Relaxed point defects in N2S2O (P21/c)

Each is one defect in a periodic cell, named by the atoms that it adds and removes. Nearby atoms may have rearranged, and its site needn't be the most stable one. Unless it was free, the lattice is the bulk crystal's, which may come from another functional.

One O vacancy (N32O15S32, charge +1, atomic moments summing to 0.7 μB), loosely relaxed in r2SCAN+rVV10:
79
Lattice="6.7514 0 7.8009 3.3997 8.0546 -7.7524 -3.3997 8.0546 7.7524" pbc="T T T"
N 3.566 8.901 -6.209
S 4.596 8.066 -5.345
S 1.694 9.947 -3.193
N 2.558 8.723 -2.758
N 1.889 11.262 -2.371
S 2.931 4.008 -1.57
N 4.798 8.988 -1.585
S 2.873 12.096 -1.463
S 5.37 10.42 -1.394
S 3.239 8.511 -1.251
N 4.334 11.573 -1.238
O 3.259 7.093 -0.977
O 7.497 6.822 0.386
S -0.065 10.226 0.639
S -0.052 2.171 0.756
N 0.836 11.448 1.041
N 0.81 3.419 1.147
O 6.851 9.073 1.124
N 5.799 4.577 1.35
S 6.896 7.669 1.384
N 0.154 8.872 1.387
S 4.807 5.759 1.48
N 5.38 7.203 1.684
N 3.077 11.172 2.112
N 3.069 3.182 2.243
S 1.165 8.013 2.245
S 3.645 9.726 2.301
N 2.633 8.547 2.44
S 3.647 1.746 2.455
N 8.263 4.882 2.494
S 1.571 11.656 2.471
N 2.648 0.574 2.644
S 1.559 3.663 2.555
O 1.63 13.058 2.715
O 1.604 5.07 2.773
N 7.625 7.477 2.811
S 8.478 6.229 3.239
O 0.987 10.806 3.473
O 0.97 2.846 3.592
O 5.793 5.246 4.26
O 5.837 13.342 4.251
S -1.742 9.884 4.58
O 5.212 11.071 4.943
O 5.114 3.002 4.999
N -0.888 8.634 4.99
N 4.114 7.51 5.214
S 5.225 12.472 5.222
N 4.098 15.555 5.221
S 5.175 4.405 5.253
S 3.105 6.339 5.335
N -1.503 11.227 5.328
S 3.117 14.356 5.306
N 3.657 4.887 5.538
S 5.56 8.049 5.525
N 3.696 12.915 5.494
N 1.359 8.867 6.115
S 1.949 10.298 6.333
N 6.576 7.175 6.371
S -0.161 8.409 6.412
N 6.543 15.261 6.397
N 0.972 11.495 6.461
O -0.125 7 6.64
N 5.894 4.591 6.684
N 5.918 12.662 6.666
S 6.768 5.819 7.114
S 6.753 13.908 7.133
O -0.757 9.237 7.431
O 4.113 6.809 8.133
O 3.473 9.069 8.847
N 2.411 4.582 9.106
S 3.508 7.669 9.118
S 1.417 5.768 9.22
S 3.852 4.032 9.422
N 1.987 7.211 9.414
S 3.838 12.074 9.405
N 4.874 4.894 10.268
N 4.223 7.487 10.551
S 5.081 6.253 10.999
S 2.132 8.069 13.294

One N vacancy (N31O16S32, charge +1), loosely relaxed in r2SCAN+rVV10:
79
Lattice="6.7514 0 7.8009 3.3997 8.0546 -7.7524 -3.3997 8.0546 7.7524" pbc="T T T"
S 4.574 8.063 -5.387
S 1.777 9.712 -3.054
N 1.845 11.201 -2.621
N 1.908 3.228 -2.343
O 3.319 7.339 -2.253
S 2.678 12.307 -1.952
S 3.195 8.63 -1.669
N 4.679 9.33 -1.644
S 3.001 4.015 -1.514
S 5.111 10.759 -1.261
N 4.111 11.919 -1.322
O 2.604 8.807 -0.375
O 7.541 6.861 0.524
S 0.008 10.268 0.646
S -0.004 2.209 0.712
N 0.957 11.463 1.036
N 0.859 3.448 1.145
N 5.712 4.65 1.296
N 0.175 8.926 1.417
N 0.191 0.876 1.48
O 7.085 9.055 1.538
S 4.824 5.881 1.599
S 7.044 7.631 1.635
N 5.511 7.245 1.953
N 3.092 3.158 2.284
S 1.146 8.041 2.297
N 3.134 11.157 2.254
S 3.638 1.711 2.518
S 3.645 9.703 2.521
S 1.621 11.685 2.492
S 1.586 3.657 2.564
N 2.608 8.55 2.598
N 2.625 0.547 2.665
O 1.705 13.092 2.709
O 1.642 5.061 2.813
N 7.834 7.24 2.997
S 8.572 5.876 3.251
O 0.946 10.883 3.48
O 0.964 2.84 3.586
O 5.776 5.152 4.284
O 5.856 13.367 4.294
S -1.779 9.959 4.644
N -0.951 8.676 4.997
O 5.304 11.076 4.986
O 5.049 2.962 5.135
N 4.128 7.499 5.205
S 5.143 4.374 5.317
S 3.104 6.347 5.344
S 5.28 12.475 5.268
N 4.056 15.53 5.306
S 3.123 14.295 5.389
S 5.572 8.047 5.482
N 3.634 4.892 5.582
N 3.745 12.872 5.571
N 1.344 8.839 6.012
S 1.975 10.252 6.233
N 6.595 7.184 6.331
S -0.163 8.394 6.376
N 1.038 11.467 6.443
N 6.524 15.297 6.457
O -0.143 6.977 6.568
N 5.869 4.615 6.735
N 5.985 12.672 6.707
S 6.766 5.844 7.108
S 6.766 13.946 7.186
O -0.696 9.212 7.434
O 4.082 6.807 8.122
O 3.319 9.05 8.78
N 2.455 4.52 9.112
S 3.429 7.661 9.082
S 1.415 5.673 9.218
S 3.704 12.004 9.243
N 1.93 7.136 9.387
S 3.919 4.037 9.453
N 4.813 12.695 10.137
N 4.887 4.97 10.278
N 4.141 7.547 10.522
S 5.05 6.353 10.977
S 2.078 8.077 13.372

One N vacancy (N31O16S32, charge -1), loosely relaxed in r2SCAN+rVV10:
79
Lattice="6.7514 0 7.8009 3.3997 8.0546 -7.7524 -3.3997 8.0546 7.7524" pbc="T T T"
S 4.526 8.135 -5.303
S 1.805 9.672 -2.985
N 1.946 3.27 -2.423
N 1.912 11.194 -2.443
O 2.895 7.157 -2.195
N 4.465 9.006 -1.74
S 2.93 12.13 -1.742
S 3.008 4.092 -1.589
S 2.983 8.473 -1.61
N 4.235 11.62 -1.068
S 5.002 10.235 -0.789
O 2.374 8.651 -0.308
O 7.615 6.829 0.498
S 0.075 2.292 0.723
S -0.172 10.085 0.797
N 0.706 11.367 1.038
N 1.002 3.502 1.097
N 5.678 4.756 1.239
N 0.217 0.963 1.512
S 4.833 6.025 1.51
O 7.257 9.062 1.452
S 7.139 7.652 1.582
N 0.148 8.794 1.611
N 5.585 7.348 1.882
N 3.044 11.248 1.954
S 3.692 9.833 2.163
N 3.211 3.117 2.268
S 1.286 8.037 2.402
S 1.556 11.683 2.368
S 1.727 3.71 2.526
N 2.736 8.651 2.508
O 1.57 13.104 2.529
S 3.672 1.658 2.585
N 2.607 0.541 2.744
O 1.884 5.12 2.691
N 7.872 7.232 2.957
S 8.554 5.855 3.246
O 1.064 10.902 3.481
O 1.059 2.973 3.557
O 5.779 5.233 4.238
O 5.736 13.416 4.245
S -1.719 9.983 4.585
O 4.943 11.167 4.841
N -0.91 8.713 5.017
O 5.239 2.992 5.067
N 4.012 7.456 5.195
S 5.087 12.542 5.19
S 5.225 4.403 5.281
S 3.073 6.235 5.373
S 5.441 8.083 5.425
S 3.109 14.564 5.424
N 4.165 15.701 5.387
N 3.605 13.083 5.537
N 3.701 4.82 5.596
N 1.363 8.914 6.069
N 6.492 7.273 6.277
S 1.986 10.335 6.261
S -0.15 8.485 6.423
N 1.029 11.54 6.432
N 6.617 15.155 6.471
N 5.828 12.595 6.619
N 5.979 4.671 6.679
O -0.138 7.083 6.669
S 6.791 5.964 7.048
S 6.775 13.745 7.109
O -0.702 9.341 7.442
O 4.149 6.804 8.165
O 3.342 9.025 8.824
N 2.523 4.494 9.141
S 1.46 5.619 9.138
S 3.45 7.631 9.117
S 3.628 12.042 9.223
N 1.945 7.094 9.331
S 3.969 4.013 9.53
N 4.749 12.684 10.134
N 4.921 4.96 10.359
N 4.112 7.512 10.578
S 5.044 6.342 11.06
S 2.242 8.09 13.467

One interstitial O atom (N32O17S32, charge -2), loosely relaxed in r2SCAN+rVV10:
81
Lattice="6.7514 0 7.8009 3.3997 8.0546 -7.7524 -3.3997 8.0546 7.7524" pbc="T T T"
S 4.591 7.999 -5.637
S 1.703 9.94 -3.069
N 2.533 8.665 -2.666
N 1.756 3.257 -2.515
N 1.983 11.273 -2.335
S 2.75 4.178 -1.696
N 4.809 8.869 -1.596
S 3.043 12.118 -1.522
S 5.434 10.293 -1.424
S 3.293 8.453 -1.261
N 4.477 11.502 -1.304
O 3.296 7.051 -0.995
O 2.735 9.312 -0.244
O -0.065 14.38 0.27
O 7.175 6.962 0.371
S -0.039 10.308 0.604
S 0.047 2.309 0.668
N 0.882 11.497 1.042
N 0.902 3.524 1.202
N 0.238 0.934 1.345
O 6.513 9.142 1.313
N 5.732 4.582 1.365
N 0.105 8.961 1.385
S 6.669 7.729 1.466
S 4.703 5.715 1.642
N 5.221 7.165 1.926
S 1.019 8.067 2.309
N 3.017 11.167 2.339
N 3.098 3.096 2.396
N 8.243 4.957 2.351
S 3.635 1.625 2.546
S 1.508 11.725 2.502
N 2.612 0.465 2.559
S 3.51 9.72 2.646
S 1.591 3.603 2.652
N 2.461 8.575 2.714
O 1.601 13.127 2.722
N 7.569 7.524 2.796
O 1.673 4.988 2.995
S 8.503 6.3 3.083
O 0.798 10.938 3.482
O 0.92 2.724 3.578
O 5.736 12.558 4.106
O 5.899 5.302 4.369
S -1.8 9.937 4.523
N -0.843 8.777 4.949
O 5.174 3.082 5.125
S 3.176 14.399 5.236
N 4.204 15.554 5.214
N 4.246 7.616 5.313
S 5.063 12.174 5.327
N 3.587 12.897 5.323
S 5.254 4.484 5.367
S 3.22 6.459 5.438
O 4.715 10.766 5.406
N 3.752 5.001 5.642
S 5.695 8.135 5.633
N 1.388 9.145 6.078
S 1.876 10.618 6.306
S -0.101 8.592 6.363
N 0.8 11.733 6.398
N 6.681 7.228 6.475
O 0.021 7.189 6.587
N 5.795 12.57 6.642
N 5.964 4.673 6.799
S 7 13.695 6.807
S 6.836 5.893 7.248
O -0.739 9.387 7.383
O 4.28 6.868 8.223
S 1.558 5.622 8.942
O 3.412 9.067 8.88
N 2.603 4.474 9.001
S 3.516 7.666 9.161
N 2.017 7.098 9.269
S 3.825 12.151 9.264
S 3.991 4.013 9.573
N 4.85 4.987 10.489
N 4.114 7.553 10.637
S 4.854 6.328 11.297
S 2.347 7.91 13.207
N 3.426 6.751 13.306

One interstitial O atom (N32O17S32, charge -1, atomic moments summing to 0.7 μB), loosely relaxed in r2SCAN+rVV10:
81
Lattice="6.7514 0 7.8009 3.3997 8.0546 -7.7524 -3.3997 8.0546 7.7524" pbc="T T T"
S 4.636 8.05 -5.525
S 1.686 9.91 -3.116
N 2.538 8.656 -2.707
N 1.831 3.201 -2.479
N 1.923 11.252 -2.369
S 2.832 4.089 -1.634
N 4.785 8.902 -1.594
S 2.961 12.114 -1.543
S 5.381 10.336 -1.409
S 3.269 8.453 -1.287
N 4.403 11.53 -1.286
O 3.296 7.05 -1.031
O 2.681 9.302 -0.28
O 7.297 6.932 0.348
O 0.069 14.264 0.501
S -0.019 10.276 0.649
S 0.012 2.264 0.706
N 0.897 11.467 1.077
N 0.841 3.515 1.186
O 6.672 9.128 1.259
N 0.242 0.917 1.428
N 5.739 4.591 1.365
S 6.78 7.712 1.431
N 0.126 8.918 1.406
S 4.743 5.762 1.59
N 5.307 7.197 1.856
N 3.072 3.195 2.321
S 1.096 8.032 2.287
N 3.075 11.152 2.3
S 3.651 1.747 2.493
S 1.565 11.683 2.525
N 2.659 0.562 2.592
S 1.557 3.654 2.619
N 2.542 8.551 2.638
S 3.586 9.698 2.553
N 7.641 7.489 2.779
O 1.65 13.082 2.76
O 1.604 5.048 2.927
S 8.529 6.244 3.114
O 0.896 10.872 3.514
O 0.938 2.78 3.585
O 5.747 13.121 4.192
O 5.878 5.292 4.327
S -1.738 9.898 4.53
N -0.815 8.704 4.946
O 5.187 3.053 5.064
O 5.037 10.973 5.127
N 4.058 15.546 5.207
S 5.244 4.455 5.314
N 4.181 7.561 5.264
S 5.129 12.4 5.29
S 3.032 14.36 5.271
S 3.172 6.388 5.368
N 3.559 12.893 5.393
N 3.727 4.94 5.581
S 5.622 8.105 5.588
N 1.4 9.019 6.109
S 1.925 10.476 6.33
N 6.617 7.223 6.443
S -0.108 8.5 6.377
N 0.879 11.618 6.44
O -0.018 7.097 6.609
N 5.707 12.773 6.688
N 5.942 4.646 6.752
S 6.935 13.826 6.921
S 6.807 5.877 7.195
O -0.742 9.317 7.382
O 4.159 6.762 8.18
O 3.432 9.008 8.849
N 2.468 4.495 9.09
S 3.49 7.611 9.136
S 1.448 5.66 9.17
S 3.804 12.103 9.326
N 1.974 7.121 9.372
S 3.894 3.974 9.498
N 4.838 12.952 10.16
N 4.852 4.882 10.367
N 4.158 7.462 10.591
S 4.994 6.241 11.112
S 2.118 8.026 13.162
N 3.257 7.195 13.791

One interstitial N atom (N33O16S32, charge +1), loosely relaxed in r2SCAN+rVV10:
81
Lattice="6.7514 0 7.8009 3.3997 8.0546 -7.7524 -3.3997 8.0546 7.7524" pbc="T T T"
S 4.288 8.058 -5.108
S 1.65 9.885 -3.16
N 2.513 8.648 -2.712
N 1.901 11.245 -2.449
S 3 4.098 -1.681
S 2.907 12.101 -1.585
N 4.739 8.904 -1.537
S 3.205 8.463 -1.267
S 5.324 10.338 -1.312
N 4.338 11.531 -1.256
O 3.227 7.062 -0.998
O 2.59 9.332 -0.299
O 7.62 6.719 0.385
S 0.293 2.03 0.525
S -0.067 10.265 0.699
O 7.165 9.044 1.025
N 0.793 11.51 1.123
N 0.789 3.344 1.158
N 5.716 4.682 1.284
S 7.066 7.654 1.33
N 0.284 0.711 1.352
S 4.824 5.946 1.399
N 0.167 8.913 1.43
N 5.509 7.335 1.599
S 3.912 2.202 2.059
N 3.03 3.466 2.202
S 1.191 8.048 2.268
N 3.04 11.238 2.254
N 8.145 4.795 2.517
S 3.62 9.8 2.457
S 1.52 11.697 2.546
S 1.472 3.636 2.622
N 2.64 8.602 2.573
N 7.722 7.439 2.788
O 1.555 13.1 2.816
O 1.255 5 2.919
N 2.402 0.227 3.033
S 8.424 6.12 3.277
O 0.92 10.837 3.536
O 1.078 2.636 3.569
O 5.712 5.336 4.183
O 5.794 13.337 4.223
S -1.739 9.939 4.571
O 5.06 3.055 4.81
O 5.227 11.06 4.948
N -0.929 8.682 5.046
S 5.133 4.442 5.156
S 5.24 12.46 5.223
N 4.087 7.548 5.304
N -1.467 11.296 5.278
N 4.094 15.523 5.287
S 3.082 6.371 5.417
S 3.124 14.319 5.423
N 3.634 4.907 5.525
S 5.549 8.064 5.583
N 3.722 12.883 5.577
N 1.347 8.911 6.111
N 6.58 7.142 6.348
S 1.978 10.339 6.254
S -0.165 8.499 6.441
N 1.02 11.551 6.379
N 5.919 4.538 6.561
N 5.987 12.655 6.638
O -0.183 7.114 6.768
S 6.794 5.761 7.021
S 6.831 13.9 7.074
O -0.714 9.408 7.447
O 4.256 6.731 8.164
O 3.434 8.963 8.804
N 2.572 4.402 9.077
S 1.538 5.557 9.091
S 3.545 7.568 9.098
N 2.038 7.024 9.288
S 3.709 12.07 9.371
S 4.02 3.936 9.499
N 0.017 8.868 10.349
N 4.941 4.883 10.365
N 4.184 7.454 10.572
S 5.067 6.258 11.079
S 2.132 8.052 13.289
N 3.19 7.208 14.109

One interstitial N atom (N33O16S32, charge +3), loosely relaxed in r2SCAN+rVV10:
81
Lattice="6.7514 0 7.8009 3.3997 8.0546 -7.7524 -3.3997 8.0546 7.7524" pbc="T T T"
S 4.602 8.259 -5.398
S 1.699 9.995 -3.135
N 2.589 8.731 -2.905
N 1.984 3.129 -2.199
N 1.961 11.219 -2.194
N 4.808 8.928 -1.865
S 5.475 10.258 -1.575
S 3.298 8.364 -1.51
S 3.123 3.928 -1.45
O 3.43 6.959 -1.408
S 2.783 11.891 -1.089
N 4.458 11.42 -0.952
O 2.746 9.117 -0.419
O 7.055 6.957 0.18
S 0.013 2.407 0.734
O 6.426 9.196 0.987
N 0.609 11.304 1.091
S 6.565 7.787 1.247
N 0.753 3.691 1.266
N 5.523 4.694 1.306
N 0.206 1.058 1.487
N -0.405 8.853 1.53
S 4.534 5.854 1.571
N 5.111 7.301 1.736
N 8.096 5.049 2.174
N 2.812 11.056 2.216
S 3.266 9.575 2.433
N 2.953 3.459 2.464
S 0.695 7.985 2.465
N 2.148 8.489 2.501
S 1.315 11.575 2.546
S 3.562 2.03 2.643
N 7.5 7.65 2.553
S 1.42 3.874 2.715
O 1.361 12.983 2.705
N 2.583 0.831 2.755
S 8.394 6.398 2.888
O 1.4 5.274 3.009
O 0.689 10.754 3.54
O 0.812 3.001 3.699
O 5.972 5.338 4.127
O 6.183 13.695 4.437
S -1.8 9.862 4.832
O 5.623 11.318 4.772
O 5.316 3.096 4.922
S 3.268 14.437 5.046
S 5.385 4.503 5.141
N 4.333 7.628 5.087
S 3.322 6.456 5.177
N -0.983 8.561 5.158
S 5.471 12.673 5.201
N 3.904 13.014 5.205
N 4.18 15.682 5.203
S 5.804 8.15 5.325
N 3.868 5.002 5.437
N 1.389 8.716 6.024
N 6.842 7.274 6.146
S 2.063 10.12 6.19
N 1.168 11.363 6.435
S -0.108 8.315 6.492
N 6.128 4.719 6.56
O -0.094 6.898 6.704
N 5.909 12.753 6.741
N 6.415 15.391 6.74
S 7.075 5.923 6.886
S 6.604 14.005 7.408
S 1.854 4.796 7.527
O -0.56 9.167 7.561
O 4.738 6.966 8.134
S 6.356 10.227 8.448
N 2.869 4.383 8.567
O 3.737 9.051 9.037
S 4.554 7.906 9.184
S 3.599 12.226 9.198
N 1.276 7.325 9.36
S 3.875 3.638 9.491
N 1.184 6.424 10.013
N 4.732 4.655 10.341
N 4.504 7.299 10.613
S 4.97 5.902 11.181
S 2.116 8.221 13.543

One interstitial N atom (N33O16S32, charge -1), loosely relaxed in r2SCAN+rVV10:
81
Lattice="6.7514 0 7.8009 3.3997 8.0546 -7.7524 -3.3997 8.0546 7.7524" pbc="T T T"
N 3.061 9.02 -6.685
S 3.784 8.038 -5.677
S 1.589 9.988 -3.088
N 2.43 8.722 -2.722
N 1.859 3.197 -2.442
N 7.443 7.585 -2.252
N 1.906 11.321 -2.35
N 4.748 8.884 -1.776
S 2.885 4.049 -1.599
S 5.411 10.294 -1.642
S 3.031 12.125 -1.593
S 3.245 8.5 -1.358
N 4.471 11.509 -1.404
O 3.234 7.095 -1.104
O 2.757 9.37 -0.316
O 7.497 6.931 0.489
S -0.011 10.23 0.626
N 0.855 3.489 1.007
N 0.768 11.492 1.138
O 6.576 9.114 1.174
N 5.885 4.527 1.33
S 4.812 5.651 1.277
N 0.226 8.872 1.344
S 6.737 7.716 1.437
N 5.24 7.133 1.574
N 3.046 3.187 2.159
S 1.234 8.034 2.229
N 2.97 11.292 2.335
S 1.442 3.672 2.466
S 3.59 9.864 2.53
N 8.281 5.051 2.574
N 2.633 8.646 2.605
S 1.418 11.66 2.603
O 1.582 5.075 2.758
N 3.349 14.895 2.817
N 7.374 7.557 2.902
O 1.353 13.043 2.93
S 3.766 2.195 3.111
S 8.441 6.451 3.24
O 0.777 2.852 3.452
O 0.834 10.726 3.534
O 5.77 5.373 4.188
O 5.657 13.462 4.276
S -1.786 9.899 4.587
O 5.073 11.176 4.949
N -0.947 8.65 5.024
O 5.344 3.113 5.054
S 5.308 4.531 5.255
N 4.066 7.544 5.311
S 5.134 12.565 5.277
S 3.137 6.312 5.467
S 5.486 8.194 5.497
N 3.79 4.896 5.644
N 3.652 12.997 5.734
S 3.061 14.446 5.683
N 6.628 7.39 6.239
N 1.296 8.895 6.15
S 1.891 10.325 6.37
N 6.58 15.267 6.435
S -0.227 8.453 6.458
N 0.915 11.527 6.462
N 6.138 4.793 6.597
O -0.193 7.045 6.696
N 5.963 12.676 6.651
S 6.977 6.058 6.953
S 6.839 13.893 7.115
O -0.819 9.3 7.452
O 4.56 6.601 8.169
S 6.52 2.411 8.309
O 3.802 8.906 8.554
S 1.707 5.621 8.754
N 2.246 7.074 8.947
S 3.782 7.535 8.946
N 2.639 4.418 9.031
S 3.944 12.145 9.479
S 3.971 3.875 9.676
N -0.332 7.861 10.215
N 4.851 4.864 10.534
N 4.235 7.48 10.491
S 5.004 6.276 11.15
S 2.104 8.119 13.479

One interstitial N atom (N33O16S32, charge -3), loosely relaxed in r2SCAN+rVV10:
81
Lattice="6.7514 0 7.8009 3.3997 8.0546 -7.7524 -3.3997 8.0546 7.7524" pbc="T T T"
N 3.557 8.875 -6.234
S 4.76 8.121 -5.598
S 1.744 9.841 -3.307
N 2.663 8.642 -2.845
N 1.859 11.187 -2.519
S 2.817 12.129 -1.7
S 2.666 3.885 -1.584
N 4.81 9.034 -1.555
S 3.307 8.492 -1.38
S 5.312 10.509 -1.351
N 4.261 11.659 -1.293
O 3.404 7.09 -1.119
O 2.594 9.295 -0.411
O 7.413 6.798 0.309
S -0.039 10.28 0.743
S -0.295 2.239 0.954
N 0.7 3.459 1.147
O 6.946 9.072 1.092
N 0.841 11.524 1.122
S 6.912 7.667 1.345
N 5.723 4.702 1.416
S 4.745 5.883 1.51
N 0.221 8.947 1.505
N 5.383 7.31 1.693
N 3.04 3.393 2.089
N 3.102 11.277 2.185
N 2.779 0.675 2.326
S 3.796 1.976 2.271
S 1.246 8.104 2.351
S 3.692 9.844 2.411
S 1.561 3.718 2.502
S 1.596 11.742 2.531
N 2.702 8.655 2.589
N 7.689 7.412 2.725
O 1.642 13.152 2.741
O 1.496 5.138 2.752
S 8.576 6.161 3.085
O 1.054 2.869 3.571
O 1.031 10.918 3.561
O 5.822 5.388 4.268
O 5.742 13.398 4.256
S -1.73 9.666 4.422
N -0.751 8.465 4.844
O 5.072 3.134 4.901
O 5.143 11.135 4.995
N -1.524 11.072 5.142
S 5.188 4.515 5.226
S 3.031 14.412 5.246
N 4.016 15.612 5.166
S 5.142 12.542 5.253
S 3.18 6.508 5.418
N 4.23 7.653 5.352
N 3.618 12.974 5.52
N 3.694 5.034 5.552
S 5.7 8.118 5.672
N 6.696 7.161 6.448
S -0.243 8.308 6.364
N 1.221 8.969 6.383
N 5.951 4.598 6.635
O -0.071 6.889 6.579
N 5.878 12.749 6.673
N 0.526 11.503 6.962
S 6.874 5.765 7.119
S 6.731 14.017 7.068
S 1.551 10.259 7.249
O -1.142 8.998 7.266
O 4.36 6.398 8.169
O 3.984 8.772 8.538
N 1.472 9.973 8.87
S 3.798 7.44 9
S 1.527 5.773 9.084
N 2.413 4.494 9.178
N 2.233 7.163 9.215
S 3.684 12.048 9.427
S 3.783 3.875 9.643
N 4.833 12.851 10.161
N 4.821 4.735 10.455
N 4.378 7.363 10.491
S 5.141 6.121 11.091
S 2.03 8.155 13.246
N 3.056 7.307 14.093

One interstitial N atom (N33O16S32, charge -2, atomic moments summing to 0.7 μB), loosely relaxed in r2SCAN+rVV10:
81
Lattice="6.7514 0 7.8009 3.3997 8.0546 -7.7524 -3.3997 8.0546 7.7524" pbc="T T T"
N 3.575 8.872 -6.233
S 4.776 8.117 -5.59
S 1.762 9.825 -3.306
N 2.662 8.623 -2.835
N 1.862 11.164 -2.516
S 2.805 12.104 -1.671
S 2.698 3.909 -1.555
N 4.812 9.026 -1.571
S 3.311 8.478 -1.37
S 5.311 10.498 -1.375
N 4.261 11.639 -1.292
O 3.415 7.08 -1.104
O 2.607 9.289 -0.404
O 7.424 6.799 0.315
S -0.034 10.285 0.763
S -0.261 2.213 0.9
N 0.68 3.461 1.148
O 6.947 9.076 1.075
N 0.831 11.535 1.141
S 6.911 7.676 1.338
N 5.726 4.715 1.415
S 4.748 5.888 1.522
N 0.229 8.952 1.517
N 5.382 7.316 1.68
N 3.022 3.381 2.053
N 3.101 11.288 2.186
N 2.802 0.662 2.296
S 3.789 1.978 2.257
S 1.255 8.109 2.366
S 3.693 9.857 2.409
S 1.551 3.708 2.502
S 1.598 11.751 2.548
N 2.711 8.665 2.597
N 7.677 7.432 2.73
O 1.48 5.122 2.767
O 1.643 13.161 2.761
S 8.531 6.175 3.129
O 1.059 2.845 3.564
O 1.042 10.924 3.579
O 5.815 5.393 4.251
O 5.742 13.4 4.25
S -1.716 9.722 4.426
O 5.077 3.131 4.872
N -0.786 8.497 4.859
O 5.135 11.137 4.98
N 4.028 15.611 5.147
S 5.185 4.511 5.205
N -1.504 11.112 5.16
S 5.144 12.539 5.242
S 3.045 14.422 5.272
S 3.172 6.496 5.413
N 4.216 7.644 5.354
N 3.687 5.021 5.53
N 3.62 12.984 5.516
S 5.687 8.114 5.665
N 6.692 7.159 6.434
S -0.275 8.317 6.38
N 1.198 8.948 6.407
N 5.946 4.59 6.616
O -0.14 6.892 6.582
N 5.869 12.743 6.668
N 0.544 11.494 6.992
S 6.863 5.76 7.1
S 6.705 14.01 7.082
O -1.165 9.024 7.278
S 1.557 10.241 7.257
O 4.358 6.388 8.162
O 3.99 8.768 8.524
N 1.497 9.976 8.897
S 3.806 7.438 8.986
S 1.537 5.774 9.099
N 2.421 4.498 9.171
N 2.238 7.161 9.215
S 3.691 12.064 9.423
S 3.799 3.879 9.621
N 4.826 12.876 10.182
N 4.827 4.739 10.453
N 4.385 7.363 10.48
S 5.131 6.123 11.089
S 2.058 8.144 13.213
N 3.062 7.287 14.08

O in place of one N atom (N31O17S32, charge +1), loosely relaxed in r2SCAN+rVV10:
80
Lattice="6.7514 0 7.8009 3.3997 8.0546 -7.7524 -3.3997 8.0546 7.7524" pbc="T T T"
N 3.586 8.838 -6.331
S 4.632 7.962 -5.533
S 1.681 9.949 -3.235
N 2.582 8.746 -2.809
N 1.862 11.296 -2.503
O 4.829 9.178 -1.754
S 2.812 12.267 -1.696
S 2.917 4.019 -1.608
S 5.372 10.697 -1.511
S 3.325 8.583 -1.403
N 4.257 11.711 -1.411
O 3.577 7.212 -1.185
O 2.776 9.417 -0.388
O 7.431 6.745 0.361
S -0.057 2.146 0.718
S 0 10.264 0.664
O 6.739 9.015 0.992
N 0.878 11.49 1.108
N 0.779 3.394 1.179
S 6.822 7.627 1.324
N 5.773 4.509 1.409
N 0.214 8.9 1.382
S 4.769 5.685 1.518
N 5.324 7.142 1.671
N 3.036 3.119 2.278
S 1.198 8.027 2.259
N 3.078 11.202 2.312
S 3.639 1.68 2.417
N 2.665 0.481 2.534
N 8.233 4.913 2.527
S 3.634 9.759 2.549
S 1.521 3.559 2.592
N 2.636 8.573 2.604
S 1.55 11.67 2.565
N 7.577 7.514 2.749
O 1.589 13.07 2.833
O 1.541 4.95 2.909
S 8.448 6.287 3.215
O 0.911 10.81 3.528
O 0.933 2.674 3.582
O 5.752 5.21 4.319
O 5.893 13.359 4.271
S -1.75 9.863 4.579
O 5.352 11.061 4.939
N -0.89 8.618 4.999
O 4.999 2.994 5.089
S 5.303 12.459 5.23
N 4.064 15.496 5.197
S 5.122 4.398 5.325
N 4.151 7.534 5.267
N -1.517 11.214 5.315
S 3.128 14.262 5.275
S 3.109 6.397 5.405
N 3.757 12.844 5.484
N 3.625 4.932 5.632
S 5.607 8.041 5.579
N 1.36 8.89 6.113
S 1.944 10.327 6.318
N 6.606 7.14 6.415
S -0.154 8.428 6.418
N 0.963 11.521 6.442
N 6.502 15.28 6.419
N 5.87 4.571 6.742
O -0.105 7.022 6.677
N 5.971 12.66 6.683
S 6.768 5.784 7.162
S 6.747 13.939 7.165
O -0.755 9.273 7.419
O 4.114 6.776 8.135
O 3.485 9.047 8.829
N 2.39 4.56 9.122
S 3.524 7.651 9.117
S 1.414 5.762 9.261
S 3.837 4.011 9.426
N 2.008 7.196 9.439
S 3.829 12.051 9.473
N 4.871 4.876 10.252
N 4.256 7.479 10.541
S 5.107 6.236 10.972
S 2.079 8.051 13.295
